Relaxed surfaces of PbAs2O6 (P-31m)

Miller indices refer to the conventional cell with roughly a = 4.9 Å, c = 5.5 Å. A slab's termination, or an adsorbate's site, needn't be the most stable one. Unless it was free, the lattice is the bulk crystal's, which may come from another functional.

A (10-12) slab with H added as an adsorbate (16 As, 1 H, 48 O and 8 Pb atoms, net moment 1 μB), relaxed in r2SCAN with the first 45 atoms held:
73
Lattice="9.7784 0 0 0 10.1128 0 0 0 23.6777" pbc="T T F"
O 1.564 3.316 6.168
O 6.485 3.411 6.174
Pb 0.001 0.425 6.279
O 4.041 2.606 6.543
O 8.946 2.546 6.562
O 0.407 5.666 6.804
O 5.128 5.669 6.801
As 5.004 4.022 7.05
As 0.157 4.047 7.088
O 1.883 1.003 7.399
O 6.852 1.049 7.379
As 2.555 2.772 7.58
As 7.385 2.785 7.585
O 8.357 4.291 8.009
O 3.439 4.267 8.13
Pb 2.483 6.518 8.233
Pb 7.169 6.537 8.348
O 3.931 9.657 8.324
O 8.854 9.729 8.261
O 1.054 3.464 8.483
O 5.952 3.548 8.482
O 1.478 8.849 8.795
O 6.409 8.887 8.823
As 7.296 0.369 9.007
As 2.465 0.277 9.055
O 3.073 1.982 9.151
O 7.959 2.059 9.194
O 4.34 7.49 9.727
O 9.161 7.514 9.728
As 9.775 9.242 9.808
As 4.884 9.26 9.808
O 0.933 0.693 9.99
O 5.806 0.726 10.007
O 1.537 6.215 10.547
O 8.252 9.977 10.543
Pb 0.03 3.002 10.616
Pb 4.86 3.041 10.562
O 6.415 6.179 10.634
O 3.353 9.941 10.631
O 8.861 5.317 11.17
O 3.956 5.35 11.187
As 0.005 6.896 11.37
As 4.892 6.913 11.37
O 5.507 8.641 11.45
O 0.55 8.666 11.45
O 1.886 4.016 12.029
O 6.711 4.003 12.006
As 2.429 5.74 12.129
As 7.384 5.687 12.166
O 8.254 7.301 12.315
O 3.412 7.321 12.362
Pb 7.263 9.581 12.694
O 3.883 2.51 12.833
O 8.723 2.532 12.821
O 0.961 6.475 12.852
O 5.831 6.487 12.903
Pb 2.484 9.613 12.935
O 1.376 1.819 13.25
O 6.382 1.788 13.344
As 2.44 3.287 13.654
As 7.213 3.378 13.692
O 3.081 5.057 13.763
O 7.905 5.083 13.755
O 4.442 0.118 13.988
As 4.741 1.797 14.294
As 9.71 2.37 14.255
O 0.927 3.737 14.63
O 5.775 3.798 14.623
Pb 4.917 5.766 14.923
O 9.754 0.816 15.088
O 3.222 2.664 15.124
O 8.222 2.879 15.125
H 9.054 0.858 15.756

A (10-12) slab with H added as an adsorbate (16 As, 1 H, 48 O and 8 Pb atoms, net moment 1 μB), relaxed in r2SCAN with the first 45 atoms held:
73
Lattice="9.7784 0 0 0 10.1128 0 0 0 23.6777" pbc="T T F"
O 1.564 3.316 6.168
O 6.485 3.411 6.174
Pb 0.001 0.425 6.279
O 4.041 2.606 6.543
O 8.946 2.546 6.562
O 0.407 5.666 6.804
O 5.128 5.669 6.801
As 5.004 4.022 7.05
As 0.157 4.047 7.088
O 1.883 1.003 7.399
O 6.852 1.049 7.379
As 2.555 2.772 7.58
As 7.385 2.785 7.585
O 8.357 4.291 8.009
O 3.439 4.267 8.13
Pb 2.483 6.518 8.233
Pb 7.169 6.537 8.348
O 3.931 9.657 8.324
O 8.854 9.729 8.261
O 1.054 3.464 8.483
O 5.952 3.548 8.482
O 1.478 8.849 8.795
O 6.409 8.887 8.823
As 7.296 0.369 9.007
As 2.465 0.277 9.055
O 3.073 1.982 9.151
O 7.959 2.059 9.194
O 4.34 7.49 9.727
O 9.161 7.514 9.728
As 9.775 9.242 9.808
As 4.884 9.26 9.808
O 0.933 0.693 9.99
O 5.806 0.726 10.007
O 1.537 6.215 10.547
O 8.252 9.977 10.543
Pb 0.03 3.002 10.616
Pb 4.86 3.041 10.562
O 6.415 6.179 10.634
O 3.353 9.941 10.631
O 8.861 5.317 11.17
O 3.956 5.35 11.187
As 0.005 6.896 11.37
As 4.892 6.913 11.37
O 5.507 8.641 11.45
O 0.55 8.666 11.45
O 6.747 3.971 11.968
O 1.807 4.087 12.055
As 2.444 5.788 12.107
As 7.376 5.662 12.176
O 3.4 7.351 12.334
O 8.266 7.255 12.366
O 3.756 2.598 12.722
O 8.764 2.485 12.826
O 5.819 6.421 12.919
O 0.964 6.494 12.862
Pb 7.405 9.587 12.855
Pb 2.414 9.668 12.896
O 6.244 1.771 13.133
O 1.445 1.863 13.387
As 7.287 3.219 13.588
As 2.319 3.409 13.678
O 3.114 5.142 13.711
O 7.838 4.968 13.808
O 9.351 0.1 14.038
As 4.689 2.065 14.106
As 9.551 1.763 14.323
H 0.58 4.817 14.271
O 4.413 0.47 14.469
O 5.706 3.542 14.574
O 0.961 4.014 14.667
Pb 4.93 5.643 14.929
O 7.989 2.515 15.081
O 3.335 2.907 15.064

A (10-12) slab (16 As, 48 O and 8 Pb atoms), relaxed in r2SCAN with the first 45 atoms held:
72
Lattice="9.7784 0 0 0 10.1128 0 0 0 23.6777" pbc="T T F"
O 1.564 3.316 6.168
O 6.485 3.411 6.174
Pb 0.001 0.425 6.279
O 4.041 2.606 6.543
O 8.946 2.546 6.562
O 0.407 5.666 6.804
O 5.128 5.669 6.801
As 5.004 4.022 7.05
As 0.157 4.047 7.088
O 1.883 1.003 7.399
O 6.852 1.049 7.379
As 2.555 2.772 7.58
As 7.385 2.785 7.585
O 8.357 4.291 8.009
O 3.439 4.267 8.13
Pb 2.483 6.518 8.233
Pb 7.169 6.537 8.348
O 3.931 9.657 8.324
O 8.854 9.729 8.261
O 1.054 3.464 8.483
O 5.952 3.548 8.482
O 1.478 8.849 8.795
O 6.409 8.887 8.823
As 7.296 0.369 9.007
As 2.465 0.277 9.055
O 3.073 1.982 9.151
O 7.959 2.059 9.194
O 4.34 7.49 9.727
O 9.161 7.514 9.728
As 9.775 9.242 9.808
As 4.884 9.26 9.808
O 0.933 0.693 9.99
O 5.806 0.726 10.007
O 1.537 6.215 10.547
O 8.252 9.977 10.543
Pb 0.03 3.002 10.616
Pb 4.86 3.041 10.562
O 6.415 6.179 10.634
O 3.353 9.941 10.631
O 8.861 5.317 11.17
O 3.956 5.35 11.187
As 0.005 6.896 11.37
As 4.892 6.913 11.37
O 5.507 8.641 11.45
O 0.55 8.666 11.45
O 6.71 3.98 11.983
O 1.817 4.066 12.025
As 2.425 5.768 12.122
As 7.372 5.669 12.171
O 3.412 7.309 12.382
O 8.259 7.266 12.356
O 8.716 2.486 12.697
O 3.84 2.59 12.696
Pb 7.483 9.613 12.815
O 5.816 6.427 12.918
O 0.958 6.501 12.853
O 1.457 1.779 13.042
Pb 2.383 9.64 12.968
O 6.309 1.748 13.171
As 2.336 3.277 13.596
As 7.283 3.251 13.595
O 3.007 5.043 13.779
O 7.817 4.989 13.799
As 4.73 1.997 14.089
As 9.668 2.019 14.13
O 4.474 0.377 14.369
O 9.568 0.373 14.385
O 0.849 3.443 14.628
O 5.725 3.495 14.616
Pb 4.891 5.615 14.901
O 8.185 2.626 15.005
O 3.325 2.73 15.009

A (10-12) slab (16 As, 48 O and 8 Pb atoms), relaxed in HSE06+D4 with the first 45 atoms held:
72
Lattice="9.7784 0 0 0 10.1128 0 0 0 23.6777" pbc="T T F"
O 1.564 3.316 6.168
O 6.485 3.411 6.174
Pb 0.001 0.425 6.279
O 4.041 2.606 6.543
O 8.946 2.546 6.562
O 0.407 5.666 6.804
O 5.128 5.669 6.801
As 5.004 4.022 7.05
As 0.157 4.047 7.088
O 1.883 1.003 7.399
O 6.852 1.049 7.379
As 2.555 2.772 7.58
As 7.385 2.785 7.585
O 8.357 4.291 8.009
O 3.439 4.267 8.13
Pb 2.483 6.518 8.233
Pb 7.169 6.537 8.348
O 3.931 9.657 8.324
O 8.854 9.729 8.261
O 1.054 3.464 8.483
O 5.952 3.548 8.482
O 1.478 8.849 8.795
O 6.409 8.887 8.823
As 7.296 0.369 9.007
As 2.465 0.277 9.055
O 3.073 1.982 9.151
O 7.959 2.059 9.194
O 4.34 7.49 9.727
O 9.161 7.514 9.728
As 9.775 9.242 9.808
As 4.884 9.26 9.808
O 0.933 0.693 9.99
O 5.806 0.726 10.007
O 1.537 6.215 10.547
O 8.252 9.977 10.543
Pb 0.03 3.002 10.616
Pb 4.86 3.041 10.562
O 6.415 6.179 10.634
O 3.353 9.941 10.631
O 8.861 5.317 11.17
O 3.956 5.35 11.187
As 0.005 6.896 11.37
As 4.892 6.913 11.37
O 5.507 8.641 11.45
O 0.55 8.666 11.45
O 6.713 4.002 11.966
O 1.821 4.077 12.011
As 7.374 5.68 12.146
As 2.427 5.77 12.1
O 8.26 7.265 12.331
O 3.413 7.302 12.361
O 8.713 2.522 12.684
O 3.826 2.595 12.675
O 0.964 6.5 12.832
Pb 7.463 9.62 12.81
O 5.814 6.429 12.893
Pb 2.384 9.66 12.93
O 1.446 1.808 13.034
O 6.308 1.791 13.143
As 2.332 3.291 13.569
As 7.281 3.28 13.561
O 3.004 5.05 13.742
O 7.808 5.007 13.763
As 4.736 2.042 14.062
As 9.66 2.066 14.11
O 4.506 0.433 14.375
O 9.553 0.431 14.382
O 0.853 3.464 14.6
O 5.716 3.524 14.571
Pb 4.872 5.637 14.862
O 8.179 2.675 14.969
O 3.328 2.767 14.968

A (10-12) slab with H added as an adsorbate (16 As, 1 H, 48 O and 8 Pb atoms, net moment 1 μB), relaxed in HSE06+D4 with the first 45 atoms held:
73
Lattice="9.7784 0 0 0 10.1128 0 0 0 23.6777" pbc="T T F"
O 1.564 3.316 6.168
O 6.485 3.411 6.174
Pb 0.001 0.425 6.279
O 4.041 2.606 6.543
O 8.946 2.546 6.562
O 0.407 5.666 6.804
O 5.128 5.669 6.801
As 5.004 4.022 7.05
As 0.157 4.047 7.088
O 1.883 1.003 7.399
O 6.852 1.049 7.379
As 2.555 2.772 7.58
As 7.385 2.785 7.585
O 8.357 4.291 8.009
O 3.439 4.267 8.13
Pb 2.483 6.518 8.233
Pb 7.169 6.537 8.348
O 3.931 9.657 8.324
O 8.854 9.729 8.261
O 1.054 3.464 8.483
O 5.952 3.548 8.482
O 1.478 8.849 8.795
O 6.409 8.887 8.823
As 7.296 0.369 9.007
As 2.465 0.277 9.055
O 3.073 1.982 9.151
O 7.959 2.059 9.194
O 4.34 7.49 9.727
O 9.161 7.514 9.728
As 9.775 9.242 9.808
As 4.884 9.26 9.808
O 0.933 0.693 9.99
O 5.806 0.726 10.007
O 1.537 6.215 10.547
O 8.252 9.977 10.543
Pb 0.03 3.002 10.616
Pb 4.86 3.041 10.562
O 6.415 6.179 10.634
O 3.353 9.941 10.631
O 8.861 5.317 11.17
O 3.956 5.35 11.187
As 0.005 6.896 11.37
As 4.892 6.913 11.37
O 5.507 8.641 11.45
O 0.55 8.666 11.45
O 1.892 4.039 12.036
O 6.731 4.015 12.002
As 7.385 5.694 12.148
As 2.432 5.754 12.112
O 3.412 7.321 12.338
O 8.254 7.297 12.293
Pb 7.263 9.591 12.681
O 3.865 2.544 12.838
O 8.714 2.546 12.841
O 0.966 6.482 12.832
O 5.83 6.485 12.881
Pb 2.493 9.641 12.924
O 6.372 1.82 13.346
O 1.37 1.863 13.269
As 2.43 3.326 13.651
As 7.213 3.399 13.679
O 3.078 5.081 13.743
O 7.896 5.098 13.733
O 4.411 0.176 13.987
As 4.729 1.851 14.28
As 9.708 2.419 14.262
O 0.927 3.779 14.618
O 5.768 3.823 14.588
Pb 4.912 5.778 14.897
O 9.753 0.89 15.116
O 3.231 2.717 15.109
O 8.218 2.928 15.113
H 9.056 0.941 15.781
